Crystal record: GaSbSe4 (P-42c)

This crystal was modelled from GaPSe4 (P-42c; itself a constructed crystal) by replacing P by Sb.

The geometry is from HSE06+D3 (VASP, 450 eV cutoff) under symmetry constraints. Values from r2SCAN+D3(BJ) (our DFT code) and the machine-learned potential PET-OMat-S+D3(BJ) follow a separate relaxation.

Computing times, on virtual CPUs of a shared AMD EPYC server
Method | k-points | One run
HSE06+D3 (VASP) | 2×2×2 | not given
r2SCAN+D3(BJ) (our DFT code) | 4×4×3 | 80 s on 1 CPU
r2SCAN (GPAW) | 4×4×3 | not given
TPSSh (VASP) | 2×2×2 | not given
PET-OMat-S+D3(BJ) | n/a | under 1 s on 1 CPU
One run is the wall time to compute the 12-atom cell from scratch, at fixed geometry with those k-points, plus any analysis of its bands, orbitals and charges, which differs between methods. Semilocal runs correct the energies, forces and stresses of HSE06+D3 (VASP) for a coarse k-mesh, and a single run's time leaves them out.

Spin-orbit coupling is left out of the properties listed below, though the crystal holds Sb. HSE06+D3 (VASP): In tests on layered crystals, this functional mostly had a layer's own lattice within 1%, but put the layers 2 to 3% too far apart. The HSE06+D3 k-mesh is coarse, which can put its gap about 0.1 eV off.

The crystal is tetragonal (P-42c). Its primitive cell in extended XYZ format, in Å:
12
Lattice="6.4483 0 0 0 6.4483 0 0 0 9.3556" pbc="T T T"
Sb 3.224 0 2.339
Sb 0 3.224 7.017
Ga 0 0 2.339
Ga 0 0 7.017
Se 1.325 1.564 5.707
Se 1.564 5.124 3.648
Se 5.124 4.885 5.707
Se 4.885 1.325 3.648
Se 1.325 4.885 8.326
Se 1.564 1.325 1.03
Se 5.124 1.564 8.326
Se 4.885 5.124 1.03

Property | Method and value
Band gap (eV) | HSE06+D3 gives 2.38, r2SCAN+D3(BJ) gives 1.57
Formation energy (eV/atom) | r2SCAN+D3(BJ) gives −0.292, PET-OMat-S+D3(BJ) gives −0.192
Volume per atom (Å³) | HSE06+D3 gives 32.42, r2SCAN+D3(BJ) gives 31.30, PET-OMat-S+D3(BJ) gives 30.96
Bulk modulus (GPa) | PET-OMat-S+D3(BJ) gives 15

In HSE06+D3 the gap is direct; the valence edge is mainly Se p; the conduction edge is mainly Se p and Sb s. rVV10 in our DFT code disagrees on the band gap, giving 0.96 eV.

At 0 K, HSE06+D3 finds no imaginary vibration at the zone centre.